Relaxed point defects in HgCdSeS (R3m)

Each is one defect in a periodic cell, named by the atoms that it adds and removes. Nearby atoms may have rearranged, and its site needn't be the most stable one. Unless it was free, the lattice is the bulk crystal's, which may come from another functional.

One S vacancy (Cd12Hg12S11Se12, charge +2), relaxed in r2SCAN:
47
Lattice="-8.5252 2.461 -6.9658 -2.1313 -8.6135 -6.9658 -10.6565 1.2305 6.9658" pbc="T T T"
Cd -10.624 -3.039 -10.363
Se -8.545 -0.108 -7.953
Se -4.362 -7.337 -7.949
Se -10.661 -3.759 -7.892
Se -14.963 -3.653 -7.947
Se -6.349 -3.662 -7.95
Hg -17.052 -5.004 -7.007
Hg -12.912 -4.885 -6.956
Hg -8.437 -4.865 -6.96
Hg -10.753 -1.27 -6.964
Hg -14.909 -1.221 -6.922
S -12.745 -4.959 -4.412
S -16.984 -4.883 -4.442
S -8.468 -4.884 -4.417
S -4.28 -4.92 -4.437
S -10.676 -1.306 -4.412
S -19.117 -1.195 -4.447
S -14.908 -1.221 -4.386
S -6.401 -1.242 -4.44
S -12.87 2.489 -4.413
Cd -14.875 -6.128 -3.667
Cd -10.57 -6.101 -3.682
Cd -12.83 -2.538 -3.683
Cd -4.293 -2.477 -3.694
Cd -15.013 1.238 -3.682
Cd -6.393 -6.142 -3.618
Cd -8.517 -2.457 -3.619
Cd -17.026 -2.446 -3.624
Cd -11.273 0.882 -3.411
Cd -5.809 0.932 -3.393
Se -10.597 -6.116 -1
Se -8.518 -2.513 -0.982
Se -4.277 -2.464 -1.021
Se -12.781 -2.378 -1.02
Se -14.846 1.202 -1.018
Se -10.605 1.264 -0.952
Se -6.458 1.269 -0.926
Hg -14.85 -3.64 -0.042
Hg -10.733 -3.649 -0.048
Hg -8.555 -0.12 0.006
Hg -4.344 -0.053 -0.002
Hg -16.977 0.042 -0.048
Hg -12.729 0.038 0.094
S -12.791 0.001 2.624
S -8.542 0.06 2.551
Cd -10.617 -1.207 3.294
Hg -10.679 1.218 6.195

One S vacancy (Cd12Hg12S11Se12, charge -2), relaxed in r2SCAN:
47
Lattice="-8.5252 2.461 -6.9658 -2.1313 -8.6135 -6.9658 -10.6565 1.2305 6.9658" pbc="T T T"
Hg -10.43 -6.031 -12.399
Cd -10.677 -3.683 -10.82
Se -10.647 -3.65 -8.117
Se -14.935 -3.704 -7.992
Se -6.388 -3.68 -7.979
Se -3.881 -7.555 -7.806
Se -8.487 0.427 -7.803
Hg -10.488 -1.135 -7.207
Hg -8.569 -4.937 -7.053
Hg -17.146 -4.876 -7.029
Hg -12.753 -4.819 -6.977
S -8.553 -4.933 -4.459
S -4.306 -4.918 -4.5
S -10.685 -1.286 -4.519
S -6.414 -1.272 -4.5
S -12.857 2.471 -4.524
S -16.957 -4.935 -4.404
S -12.774 -4.946 -4.411
S -14.919 -1.226 -4.431
S -19.15 -1.135 -4.401
Cd -6.388 1.201 -3.845
Cd -6.395 -6.148 -3.698
Cd -17.069 -2.466 -3.684
Cd -12.808 -2.5 -3.661
Cd -8.526 -2.459 -3.694
Cd -4.299 -2.482 -3.715
Cd -14.968 1.241 -3.664
Cd -10.636 -6.139 -3.556
Cd -14.88 -6.173 -3.493
Cd -11.17 0.942 -3.499
Se -6.358 1.227 -1.147
Se -8.555 -2.464 -1.024
Se -4.262 -2.462 -1.039
Se -12.789 -2.439 -0.994
Se -14.901 1.222 -0.996
Se -10.596 1.273 -0.982
Se -10.855 -6.271 -0.906
Hg -4.099 0.091 -0.25
Hg -14.96 -3.837 -0.154
Hg -17.198 0.051 -0.155
Hg -10.673 -3.805 -0.061
Hg -6.4 -3.687 -0.054
Hg -12.77 0.012 0.029
Hg -8.427 -0.016 -0.016
S -12.785 0.007 2.59
S -8.546 0.029 2.553
Cd -10.661 -1.177 3.477

One S vacancy (Cd12Hg12S11Se12, charge -1, atomic moments summing to 0.5 μB), loosely relaxed in r2SCAN:
47
Lattice="-8.5252 2.461 -6.9658 -2.1313 -8.6135 -6.9658 -10.6565 1.2305 6.9658" pbc="T T T"
Hg -10.376 -5.993 -12.438
Cd -10.651 -3.621 -10.759
Se -10.65 -3.673 -8.076
Se -14.938 -3.702 -7.994
Se -6.389 -3.684 -7.97
Se -3.888 -7.575 -7.804
Se -8.509 0.428 -7.805
Hg -10.507 -1.135 -7.231
Hg -17.141 -4.891 -7.051
Hg -8.554 -4.934 -7.02
Hg -12.786 -4.84 -6.973
S -4.292 -4.93 -4.506
S -10.686 -1.287 -4.536
S -6.418 -1.251 -4.507
S -12.857 2.472 -4.538
S -16.952 -4.927 -4.415
S -12.77 -4.948 -4.411
S -8.542 -4.927 -4.438
S -14.919 -1.227 -4.425
S -19.142 -1.139 -4.414
Cd -6.321 1.198 -3.792
Cd -6.388 -6.157 -3.697
Cd -17.065 -2.465 -3.674
Cd -12.803 -2.499 -3.667
Cd -4.305 -2.484 -3.716
Cd -8.531 -2.447 -3.695
Cd -14.964 1.243 -3.668
Cd -10.637 -6.14 -3.557
Cd -14.873 -6.174 -3.498
Cd -11.172 0.94 -3.515
Se -6.377 1.233 -1.11
Se -8.551 -2.469 -1.027
Se -4.282 -2.469 -1.042
Se -12.797 -2.436 -0.998
Se -14.906 1.215 -1
Se -10.604 1.267 -0.992
Se -10.845 -6.263 -0.899
Hg -4.108 0.083 -0.268
Hg -14.959 -3.853 -0.178
Hg -17.215 0.054 -0.181
Hg -10.681 -3.788 -0.084
Hg -6.411 -3.696 -0.037
Hg -12.776 0.01 0.035
Hg -8.458 -0.034 -0.012
S -12.79 0.003 2.594
S -8.545 0.031 2.552
Cd -10.659 -1.176 3.467

One Se vacancy (Cd12Hg12S12Se11, charge +2), relaxed in r2SCAN:
47
Lattice="-8.5252 2.461 -6.9658 -2.1313 -8.6135 -6.9658 -10.6565 1.2305 6.9658" pbc="T T T"
S -10.647 -6.147 -11.278
Cd -10.69 -3.666 -10.604
Se -6.365 -3.673 -7.977
Se -15 -3.584 -7.982
Se -4.228 -7.321 -7.95
Se -10.653 -3.682 -7.947
Se -8.452 0.01 -7.948
Hg -12.861 -4.861 -7.096
Hg -8.496 -4.906 -7.046
Hg -10.638 -1.232 -6.997
Hg -4.321 -4.895 -6.861
Hg -6.402 -1.293 -6.861
Hg -16.606 -5.192 -6.759
Hg -14.818 -1.17 -6.836
Hg -8.983 2.206 -6.72
S -12.823 -4.91 -4.461
S -8.53 -4.926 -4.444
S -10.643 -1.196 -4.422
S -12.753 2.456 -4.42
Cd -10.683 -6.174 -4.302
S -17.039 -4.925 -4.334
S -4.292 -4.922 -4.347
S -6.41 -1.257 -4.347
S -19.174 -1.222 -4.327
S -14.876 -1.209 -4.328
Cd -6.43 -6.192 -3.692
Cd -12.723 -2.465 -3.695
Cd -8.579 -2.474 -3.696
Cd -17.006 -2.441 -3.675
Cd -14.89 1.283 -3.692
Cd -14.886 -6.212 -3.636
Cd -4.266 -2.461 -3.637
Cd -10.679 1.219 -3.557
Cd -6.388 1.187 -3.642
Se -8.477 -2.596 -1.02
Se -12.833 -2.517 -1.021
Se -4.231 -2.442 -0.982
Se -14.991 1.225 -1.016
Se -6.392 1.228 -0.983
Se -10.666 1.223 -0.918
Hg -8.51 -0.107 -0.136
Hg -12.842 -0.03 -0.063
Hg -4.263 0.016 -0.026
Hg -10.675 -3.171 0.214
S -12.811 -0.014 2.527
S -8.531 -0.044 2.5
Cd -10.691 -1.173 3.333

One Se vacancy (Cd12Hg12S12Se11, charge -2), relaxed in r2SCAN:
47
Lattice="-8.5252 2.461 -6.9658 -2.1313 -8.6135 -6.9658 -10.6565 1.2305 6.9658" pbc="T T T"
S -10.574 -6.106 -11.353
Cd -10.601 -3.65 -10.566
Se -4.006 -7.448 -7.867
Se -15.216 -3.769 -7.889
Se -6.375 -3.676 -7.894
Se -10.722 -3.594 -7.871
Se -8.449 0.266 -7.865
Hg -17.857 -4.654 -7.244
Hg -8.575 -4.949 -7.102
Hg -12.976 -4.874 -7.045
Hg -10.541 -1.093 -6.96
S -17.023 -4.915 -4.414
S -12.809 -4.896 -4.394
S -8.516 -4.92 -4.422
S -4.265 -4.932 -4.383
S -19.159 -1.213 -4.402
S -14.917 -1.234 -4.4
S -10.639 -1.198 -4.369
S -6.407 -1.228 -4.38
S -12.749 2.456 -4.368
Cd -10.671 -6.17 -4.131
Cd -14.966 -6.159 -3.581
Cd -6.381 -6.159 -3.571
Cd -17.082 -2.486 -3.627
Cd -8.526 -2.451 -3.567
Cd -4.263 -2.459 -3.641
Cd -12.796 -2.414 -3.551
Cd -10.569 1.279 -3.623
Cd -6.324 1.258 -3.601
Cd -14.876 1.189 -3.544
Se -4.282 -2.472 -0.951
Se -8.746 -2.688 -0.918
Se -12.627 -2.537 -0.914
Se -6.346 1.126 -0.905
Se -10.626 1.243 -0.946
Se -14.9 1.418 -0.911
Hg -10.854 -4.509 -0.233
Hg -12.145 -7.002 -0.07
Hg -14.852 -3.683 -0.065
Hg -6.454 -3.727 -0.059
Hg -8.573 -0.193 -0.074
Hg -12.892 -0.057 -0.074
Hg -17.001 0.063 -0.064
Hg -4.09 0.029 0.01
S -12.783 0.003 2.593
S -8.507 -0.044 2.573
Cd -10.688 -1.267 3.387

One Se vacancy (Cd12Hg12S12Se11, charge -1, atomic moments summing to 0.6 μB), relaxed in r2SCAN:
47
Lattice="-8.5252 2.461 -6.9658 -2.1313 -8.6135 -6.9658 -10.6565 1.2305 6.9658" pbc="T T T"
S -10.585 -6.112 -11.364
Cd -10.64 -3.671 -10.549
Se -3.977 -7.458 -7.901
Se -15.222 -3.707 -7.888
Se -6.395 -3.691 -7.884
Se -10.747 -3.594 -7.864
Se -8.447 0.292 -7.899
Hg -8.611 -4.973 -7.109
Hg -13.011 -4.875 -7.06
Hg -17.764 -4.611 -7.072
Hg -10.522 -1.079 -6.955
S -17.053 -4.912 -4.388
S -12.826 -4.897 -4.415
S -8.533 -4.929 -4.434
S -4.279 -4.945 -4.397
S -19.175 -1.235 -4.383
S -14.906 -1.227 -4.366
S -10.638 -1.204 -4.374
S -6.423 -1.236 -4.397
S -12.755 2.462 -4.373
Cd -10.689 -6.175 -4.186
Cd -4.29 -2.478 -3.672
Cd -14.964 -6.171 -3.612
Cd -6.401 -6.157 -3.588
Cd -17.066 -2.47 -3.603
Cd -8.532 -2.469 -3.587
Cd -12.778 -2.431 -3.555
Cd -14.885 1.217 -3.552
Cd -6.366 1.232 -3.587
Cd -10.578 1.274 -3.649
Se -4.244 -2.448 -0.975
Se -10.634 1.24 -0.965
Se -8.691 -2.722 -0.921
Se -12.621 -2.56 -0.911
Se -6.358 1.102 -0.9
Se -14.922 1.424 -0.91
Hg -12.103 -6.979 -0.067
Hg -10.751 -4.46 -0.094
Hg -14.865 -3.704 -0.08
Hg -8.594 -0.222 -0.091
Hg -12.863 -0.043 -0.067
Hg -17.037 0.055 -0.081
Hg -6.367 -3.678 -0.01
Hg -4.067 0.044 0.014
S -8.52 -0.051 2.551
S -12.804 -0.009 2.565
Cd -10.696 -1.256 3.358

One Cd vacancy (Cd11Hg12S12Se12, charge -2), relaxed in r2SCAN:
47
Lattice="-8.5252 2.461 -6.9658 -2.1313 -8.6135 -6.9658 -10.6565 1.2305 6.9658" pbc="T T T"
S -10.669 -6.162 -11.39
Cd -10.652 -3.709 -10.595
Se -14.891 -3.748 -7.963
Se -6.416 -3.702 -7.963
Se -4.255 -7.421 -7.937
Se -10.667 -3.75 -7.935
Se -8.554 0.02 -7.94
Hg -17.198 -4.813 -7.011
Hg -10.67 -1.285 -6.977
Hg -12.822 -4.946 -6.758
Hg -8.545 -4.938 -6.793
S -17.062 -4.922 -4.419
S -4.223 -4.916 -4.431
S -19.186 -1.248 -4.425
S -14.908 -1.225 -4.432
S -10.656 -1.245 -4.397
S -6.366 -1.201 -4.428
S -12.799 2.468 -4.396
S -12.72 -4.972 -4.289
S -8.531 -4.927 -4.319
Cd -14.877 -6.103 -3.669
Cd -6.41 -6.1 -3.685
Cd -17.037 -2.455 -3.667
Cd -12.811 -2.537 -3.676
Cd -8.487 -2.501 -3.69
Cd -4.248 -2.456 -3.658
Cd -14.994 1.248 -3.673
Cd -10.685 1.214 -3.658
Cd -6.404 1.243 -3.628
Se -10.649 -6.156 -1.291
Se -4.278 -2.469 -0.981
Se -12.745 -2.441 -0.982
Se -8.563 -2.421 -1.002
Se -6.451 1.245 -0.968
Se -14.881 1.265 -0.981
Se -10.602 1.257 -0.99
Hg -10.653 -3.878 -0.054
Hg -14.903 -3.694 -0.076
Hg -6.475 -3.739 -0.07
Hg -17.041 0.02 -0.07
Hg -12.621 -7.293 -0.045
Hg -12.747 0.027 -0.004
Hg -4.315 0.017 -0.012
Hg -8.563 -0.037 0.204
S -12.77 0.008 2.579
S -8.535 0.075 2.673
Cd -10.592 -1.228 3.293

One interstitial S atom (Cd12Hg12S13Se12, charge -2), relaxed in r2SCAN:
49
Lattice="-8.5252 2.461 -6.9658 -2.1313 -8.6135 -6.9658 -10.6565 1.2305 6.9658" pbc="T T T"
S -10.706 -6.184 -11.269
Cd -10.307 -3.767 -10.552
Se -6.319 -3.646 -8.149
Se -4.269 -7.335 -7.98
Se -14.871 -3.685 -8.003
Se -8.49 -0.022 -7.979
Se -8.478 -7.17 -7.868
Se -10.446 -3.756 -7.864
Hg -17.07 -4.907 -7.105
Hg -12.697 -4.868 -7.053
Hg -10.662 -1.251 -7.032
Hg -4.33 -4.859 -6.849
Hg -6.379 -1.316 -6.85
Hg -8.704 2.367 -6.832
Hg -8.515 -4.92 -6.387
S -6.592 -3.806 -4.891
S -14.681 -1.091 -4.56
S -13.004 -4.926 -4.47
S -16.976 -4.728 -4.514
S -18.983 -1.265 -4.516
S -3.805 -5.068 -4.363
S -10.57 -1.259 -4.44
S -6.291 -0.762 -4.364
S -12.764 2.547 -4.443
S -9.145 -5.29 -3.93
Cd -4.43 -2.556 -3.843
Cd -16.755 -2.286 -3.755
Cd -15.083 -6.203 -3.681
Cd -6.484 -6.02 -3.71
Cd -8.464 -2.623 -3.707
Cd -12.697 -2.489 -3.695
Cd -14.899 1.33 -3.697
Cd -10.724 1.188 -3.645
Cd -6.277 1.57 -3.591
Cd -11.224 -6.485 -3.523
Se -4.191 -2.421 -1.12
Se -12.783 -2.458 -1.042
Se -8.496 -2.42 -1.035
Se -14.919 1.239 -1.043
Se -10.651 1.239 -0.987
Se -10.823 -6.246 -0.858
Hg -6.331 -3.655 -0.172
Hg -10.655 -3.711 -0.143
Hg -4.284 0.004 -0.07
Hg -8.44 0.058 -0.091
Hg -12.807 -0.006 -0.039
S -8.641 -0.19 2.491
S -12.85 -0.035 2.528
Cd -10.786 -1.351 3.286

One interstitial S atom (Cd12Hg12S13Se12, charge -1, atomic moments summing to 0.7 μB), relaxed in r2SCAN:
49
Lattice="-8.5252 2.461 -6.9658 -2.1313 -8.6135 -6.9658 -10.6565 1.2305 6.9658" pbc="T T T"
S -10.671 -6.163 -11.324
Cd -10.409 -3.74 -10.573
Se -6.37 -3.679 -8.151
Se -4.246 -7.324 -7.963
Se -14.899 -3.661 -7.974
Se -8.463 -0.015 -7.962
Se -8.496 -7.233 -7.879
Se -10.514 -3.742 -7.88
Hg -17.077 -4.922 -7.059
Hg -12.757 -4.886 -7.069
Hg -10.627 -1.236 -7.034
Hg -4.33 -4.83 -6.932
Hg -6.348 -1.342 -6.927
Hg -8.596 2.42 -6.915
Hg -8.673 -5.005 -6.45
S -6.878 -3.968 -4.956
S -12.983 -4.904 -4.477
S -17.01 -4.766 -4.491
S -19.032 -1.271 -4.49
S -14.703 -1.105 -4.513
S -3.917 -4.969 -4.386
S -10.578 -1.232 -4.444
S -6.26 -0.904 -4.383
S -12.749 2.531 -4.44
S -9.071 -5.237 -3.823
Cd -4.315 -2.491 -3.772
Cd -16.795 -2.308 -3.754
Cd -15.06 -6.165 -3.658
Cd -6.344 -6.092 -3.658
Cd -12.688 -2.477 -3.682
Cd -8.448 -2.442 -3.66
Cd -10.684 1.214 -3.667
Cd -14.883 1.326 -3.679
Cd -11.209 -6.474 -3.625
Cd -6.307 1.473 -3.605
Se -4.184 -2.415 -1.076
Se -10.751 -6.202 -0.965
Se -8.487 -2.458 -1.01
Se -12.77 -2.444 -1.029
Se -14.9 1.241 -1.026
Se -10.64 1.238 -1.006
Hg -10.67 -3.705 -0.093
Hg -6.311 -3.644 -0.102
Hg -8.474 0.008 -0.104
Hg -4.254 0.026 -0.062
Hg -12.785 0.005 -0.02
S -8.607 -0.181 2.487
S -12.783 0.003 2.542
Cd -10.739 -1.344 3.31

One interstitial Se atom (Cd12Hg12S12Se13, charge -2), relaxed in r2SCAN:
49
Lattice="-8.5252 2.461 -6.9658 -2.1313 -8.6135 -6.9658 -10.6565 1.2305 6.9658" pbc="T T T"
Hg -10.576 -6.092 -13.72
S -10.549 -6.083 -11.21
Cd -10.124 -3.683 -10.253
Se -7.373 -4.156 -8.898
Se -4.259 -7.565 -8.032
Se -8.633 0.1 -8.009
Se -15.011 -3.792 -7.868
Se -8.543 -7.275 -7.664
Se -10.613 -3.782 -7.592
Hg -6.904 -1.73 -7.497
Hg -4.937 -5.198 -7.392
Hg -17.167 -5.245 -7.092
Hg -12.86 -4.929 -6.932
Hg -10.74 -1.252 -6.93
Hg -8.454 -4.887 -6.43
Se -5.69 -3.31 -5.925
S -16.889 -4.893 -4.597
S -14.698 -1.092 -4.562
S -10.49 -1.153 -4.354
S -12.704 -4.892 -4.341
S -12.648 2.58 -4.339
Cd -16.834 -2.317 -4.151
S -8.39 -4.86 -3.953
S -6.239 -0.875 -3.994
S -3.784 -5.028 -3.939
Cd -14.855 -6.154 -3.753
Cd -4.192 -2.476 -3.712
Cd -12.628 -2.391 -3.71
Cd -14.794 1.346 -3.689
Cd -8.261 -2.247 -3.552
Cd -10.564 1.289 -3.557
Cd -10.605 -6.113 -3.539
Cd -6.027 -6.012 -3.537
Cd -6.183 1.538 -3.376
Se -13.115 -2.54 -1.136
Se -15.144 1.006 -1.111
Se -4.258 -2.46 -0.979
Se -10.65 -6.122 -0.897
Se -8.636 -2.448 -0.914
Se -10.744 1.189 -0.904
Hg -6.452 -3.723 -0.201
Hg -10.986 -3.563 -0.164
Hg -12.98 -0.124 -0.115
Hg -8.545 -0.001 0.008
Hg -4.351 -0.087 0.077
S -10.535 -3.506 2.317
S -12.738 0.033 2.451
S -8.448 0.085 2.602
Cd -10.617 -1.138 3.233

One interstitial Se atom (Cd12Hg12S12Se13, charge -1, atomic moments summing to 0.7 μB), relaxed in r2SCAN:
49
Lattice="-8.5252 2.461 -6.9658 -2.1313 -8.6135 -6.9658 -10.6565 1.2305 6.9658" pbc="T T T"
Hg -10.577 -6.108 -13.698
S -10.588 -6.099 -11.192
Cd -10.375 -3.656 -10.394
Se -7.031 -4.008 -8.751
Se -4.21 -7.557 -8.014
Se -8.581 0.108 -7.974
Se -14.967 -3.791 -7.828
Se -8.488 -7.228 -7.71
Se -10.531 -3.739 -7.717
Hg -4.705 -5.122 -7.483
Hg -17.147 -5.16 -7.06
Hg -12.755 -4.909 -6.981
Hg -10.674 -1.233 -6.934
Hg -8.534 -4.903 -6.412
Se -5.834 -3.433 -5.948
S -19.118 -1.134 -4.552
S -14.711 -1.109 -4.582
S -16.954 -4.91 -4.53
S -12.736 -4.907 -4.381
S -10.541 -1.178 -4.364
S -12.689 2.547 -4.354
Cd -16.839 -2.341 -4.201
S -6.335 -0.941 -4.075
S -3.992 -4.987 -3.984
S -8.491 -4.889 -3.932
Cd -14.875 -6.161 -3.734
Cd -12.674 -2.425 -3.721
Cd -4.285 -2.445 -3.688
Cd -14.839 1.311 -3.727
Cd -10.615 1.257 -3.563
Cd -10.689 -6.169 -3.526
Cd -6.186 -6.08 -3.517
Cd -8.361 -2.293 -3.522
Cd -6.249 1.447 -3.417
Se -13.015 -2.504 -1.106
Se -15.015 1.07 -1.099
Se -4.214 -2.44 -0.977
Se -10.661 -6.134 -0.886
Se -8.608 -2.425 -0.868
Se -10.706 1.202 -0.909
Hg -17.301 -0.307 -0.566
Hg -6.4 -3.705 -0.235
Hg -10.898 -3.598 -0.115
Hg -12.892 -0.106 -0.033
Hg -8.489 0.052 -0.007
Hg -4.304 -0.052 0.056
S -12.776 0.004 2.511
S -8.493 0.04 2.594
Cd -10.648 -1.189 3.273

One interstitial Hg atom (Cd12Hg13S12Se12, charge +2), relaxed in r2SCAN:
49
Lattice="-8.5252 2.461 -6.9658 -2.1313 -8.6135 -6.9658 -10.6565 1.2305 6.9658" pbc="T T T"
S -10.661 -6.151 -11.361
Cd -10.63 -3.686 -10.676
Se -14.883 -3.693 -7.983
Se -10.647 -3.722 -8.016
Se -6.468 -3.733 -7.983
Se -4.27 -7.268 -7.942
Se -8.426 -0.057 -7.935
Hg -17.03 -4.879 -6.979
Hg -12.782 -4.898 -6.956
Hg -8.604 -4.964 -6.909
Hg -21.16 -4.819 -6.9
Hg -10.681 -1.417 -6.857
Hg -15.198 -1.39 -6.825
S -17.055 -4.896 -4.432
S -12.764 -4.902 -4.417
S -8.524 -4.918 -4.391
S -4.26 -4.947 -4.396
S -19.16 -1.247 -4.432
S -10.656 -1.211 -4.36
S -6.415 -1.213 -4.397
S -12.773 2.457 -4.363
S -14.899 -1.217 -4.347
Cd -10.662 -6.154 -3.701
Cd -6.41 -6.151 -3.679
Cd -14.917 -6.06 -3.732
Cd -17.041 -2.456 -3.678
Cd -12.777 -2.472 -3.652
Cd -8.535 -2.47 -3.68
Cd -4.352 -2.511 -3.679
Cd -14.924 1.25 -3.656
Cd -6.381 1.254 -3.712
Cd -10.645 1.242 -3.637
Hg -2.138 -1.238 -1.707
Se -6.422 1.259 -1.052
Se -10.603 -6.119 -1.046
Se -12.759 -2.494 -0.985
Se -8.507 -2.423 -1.018
Se -14.931 1.274 -0.988
Se -10.602 1.267 -0.978
Se -4.364 -2.515 -0.94
Hg -12.763 0.013 -0.251
Hg -10.606 -3.69 -0.013
Hg -8.508 -0.001 0.009
Hg -14.957 -3.438 0.069
Hg -16.843 -0.158 0.067
Hg -4.44 0.078 0.105
S -12.793 -0.004 2.531
S -8.498 0.014 2.548
Cd -10.571 -1.276 3.243

S in place of one Hg atom (Cd12Hg11S13Se12, charge +2), relaxed in r2SCAN:
48
Lattice="-8.5252 2.461 -6.9658 -2.1313 -8.6135 -6.9658 -10.6565 1.2305 6.9658" pbc="T T T"
S -10.616 -6.126 -11.217
Cd -10.665 -3.713 -10.593
Se -4.006 -7.538 -7.985
Se -15.01 -3.673 -7.951
Se -8.537 0.29 -7.991
Se -6.468 -3.732 -7.939
Se -10.611 -3.565 -7.923
Hg -12.795 -4.845 -7.075
Hg -8.649 -4.995 -6.913
Hg -4.289 -4.823 -6.923
Hg -6.342 -1.294 -6.929
Hg -14.909 -1.22 -6.943
Hg -16.975 -5.041 -6.845
Hg -10.815 -1.199 -6.808
S -12.785 -4.885 -4.471
S -8.564 -4.946 -4.362
S -4.272 -4.948 -4.392
S -14.893 -1.215 -4.395
S -6.426 -1.221 -4.396
S -17.031 -4.923 -4.327
S -19.173 -1.221 -4.331
S -10.632 -1.179 -4.324
S -12.731 2.459 -4.319
Cd -14.86 -6.176 -3.79
Cd -10.72 -6.191 -3.798
Cd -6.422 -6.144 -3.657
Cd -12.772 -2.456 -3.687
Cd -8.535 -2.488 -3.662
Cd -4.292 -2.473 -3.735
Cd -17.011 -2.44 -3.654
Cd -14.907 1.242 -3.684
Cd -6.418 1.24 -3.632
Cd -10.562 1.283 -3.568
Se -4.26 -2.453 -1.052
Se -10.862 -6.279 -1.028
Se -12.807 -2.491 -1.017
Se -8.56 -2.55 -0.989
Se -14.957 1.223 -1.015
Se -6.269 1.207 -0.961
Se -10.623 1.252 -0.914
Hg -12.783 0.002 -0.072
Hg -8.469 -0.048 -0.107
Hg -10.72 -3.589 0.115
Hg -4.329 -0.147 0.166
S -12.815 -0.015 2.513
S -8.494 -0.02 2.496
Cd -10.65 -1.176 3.169
S -10.625 1.248 6.651

S in place of one Hg atom (Cd12Hg11S13Se12, charge +1, atomic moments summing to 0.7 μB), loosely relaxed in r2SCAN:
48
Lattice="-8.5252 2.461 -6.9658 -2.1313 -8.6135 -6.9658 -10.6565 1.2305 6.9658" pbc="T T T"
S -10.628 -6.138 -11.298
Cd -10.653 -3.753 -10.599
Se -4.162 -7.524 -7.988
Se -8.605 0.148 -7.989
Se -14.961 -3.685 -7.941
Se -6.427 -3.71 -7.941
Se -10.629 -3.571 -7.922
Hg -8.618 -4.977 -6.974
Hg -12.777 -4.879 -7.028
Hg -14.918 -1.225 -6.959
Hg -17.027 -4.974 -6.888
Hg -4.282 -4.901 -6.934
Hg -6.397 -1.252 -6.94
Hg -10.788 -1.193 -6.793
S -17.044 -4.92 -4.351
S -12.779 -4.909 -4.43
S -8.522 -4.921 -4.409
S -4.255 -4.948 -4.389
S -19.176 -1.23 -4.351
S -14.899 -1.218 -4.398
S -6.413 -1.213 -4.393
S -10.644 -1.19 -4.299
S -12.746 2.453 -4.295
Cd -14.894 -6.166 -3.747
Cd -10.66 -6.153 -3.73
Cd -12.788 -2.471 -3.661
Cd -8.52 -2.478 -3.651
Cd -4.283 -2.472 -3.718
Cd -17.023 -2.446 -3.654
Cd -14.929 1.237 -3.66
Cd -6.406 -6.138 -3.648
Cd -10.547 1.292 -3.568
Cd -6.442 1.262 -3.637
Se -10.667 -6.16 -1.029
Se -12.802 -2.497 -0.994
Se -8.546 -2.5 -0.978
Se -4.264 -2.455 -1.032
Se -14.958 1.234 -0.993
Se -6.277 1.193 -0.959
Se -10.648 1.235 -0.909
Hg -8.482 -0.014 -0.059
Hg -12.816 -0.017 -0.049
Hg -10.691 -3.653 0.08
Hg -4.295 -0.122 0.177
S -12.807 -0.011 2.53
S -8.512 0.002 2.538
Cd -10.657 -1.205 3.218
S -10.647 1.236 6.38

S in place of one Cd atom (Cd11Hg12S13Se12, charge +2), relaxed in r2SCAN:
48
Lattice="-8.5252 2.461 -6.9658 -2.1313 -8.6135 -6.9658 -10.6565 1.2305 6.9658" pbc="T T T"
S -10.649 -6.129 -11.431
Cd -10.637 -3.694 -10.666
Se -4.291 -7.346 -8.008
Se -8.435 -7.245 -7.995
Se -10.703 -3.7 -8.001
Se -6.46 -3.72 -7.981
Se -14.95 -3.579 -8.011
Se -8.498 -0.126 -7.859
Hg -16.831 -5.051 -6.982
Hg -4.418 -4.949 -6.896
Hg -12.868 -4.849 -6.933
Hg -10.713 -1.32 -6.89
Hg -6.32 -1.343 -6.9
Hg -14.82 -1.193 -6.865
Hg -8.648 -4.836 -6.821
S -17.074 -4.861 -4.476
S -12.874 -4.87 -4.447
S -8.479 -4.868 -4.363
S -4.204 -4.879 -4.389
S -19.139 -1.229 -4.425
S -14.876 -1.169 -4.353
S -10.627 -1.186 -4.362
S -6.374 -1.179 -4.368
S -12.774 2.54 -4.448
Cd -14.947 -6.098 -3.718
Cd -6.371 -6.072 -3.731
Cd -12.735 -2.472 -3.684
Cd -8.5 -2.453 -3.695
Cd -16.989 -2.438 -3.665
Cd -4.268 -2.43 -3.665
Cd -10.678 1.289 -3.686
Cd -6.385 1.285 -3.703
Cd -14.73 1.233 -3.531
S -10.691 -6.671 -3.364
Se -10.655 -6.445 -1.216
Se -12.861 -2.578 -1.021
Se -8.437 -2.481 -0.988
Se -4.209 -2.469 -1.002
Se -10.756 1.306 -1.01
Se -14.848 1.137 -0.917
Hg -8.51 0.105 -0.685
Hg -12.713 -0.186 0.049
Hg -0.271 -0.161 -0.021
Hg -4.294 -0.042 -0.038
Hg -10.656 -3.3 0.057
S -12.775 0.023 2.58
S -8.547 0.045 2.895
Cd -10.835 -1.317 3.474

S in place of one Cd atom (Cd11Hg12S13Se12, charge +1, atomic moments summing to 0.7 μB), loosely relaxed in r2SCAN:
48
Lattice="-8.5252 2.461 -6.9658 -2.1313 -8.6135 -6.9658 -10.6565 1.2305 6.9658" pbc="T T T"
S -10.656 -6.14 -11.418
Cd -10.64 -3.694 -10.683
Se -4.315 -7.365 -7.991
Se -8.474 -7.266 -7.979
Se -10.69 -3.716 -8.024
Se -6.44 -3.699 -7.986
Se -14.893 -3.634 -8.025
Se -8.537 -0.121 -7.879
Hg -16.845 -4.992 -6.96
Hg -4.365 -4.94 -6.955
Hg -12.81 -4.862 -6.878
Hg -10.713 -1.337 -6.905
Hg -6.346 -1.294 -6.942
Hg -14.82 -1.25 -6.904
Hg -8.622 -4.822 -6.841
S -19.159 -1.247 -4.515
S -17.059 -4.851 -4.436
S -4.2 -4.867 -4.423
S -12.852 -4.848 -4.41
S -8.471 -4.832 -4.39
S -10.647 -1.184 -4.367
S -6.366 -1.153 -4.391
S -14.916 -1.134 -4.38
S -12.774 2.56 -4.44
Cd -14.918 -6.073 -3.697
Cd -6.378 -6.03 -3.743
Cd -17.025 -2.413 -3.664
Cd -12.787 -2.44 -3.713
Cd -8.487 -2.43 -3.722
Cd -4.277 -2.424 -3.669
Cd -10.686 1.29 -3.699
Cd -6.375 1.3 -3.687
Cd -14.712 1.244 -3.504
S -10.636 -6.717 -3.244
Se -10.657 -6.386 -1.013
Se -12.851 -2.521 -1.041
Se -8.444 -2.518 -1.013
Se -4.224 -2.469 -1.004
Se -10.754 1.31 -1.018
Se -14.834 1.167 -0.882
Hg -8.544 0.05 -0.716
Hg -10.672 -3.557 -0.124
Hg -0.233 -0.14 -0.032
Hg -4.319 -0.047 -0.03
Hg -12.711 -0.152 0.067
S -12.784 0.039 2.597
S -8.548 -0.006 3.08
Cd -10.864 -1.36 3.435
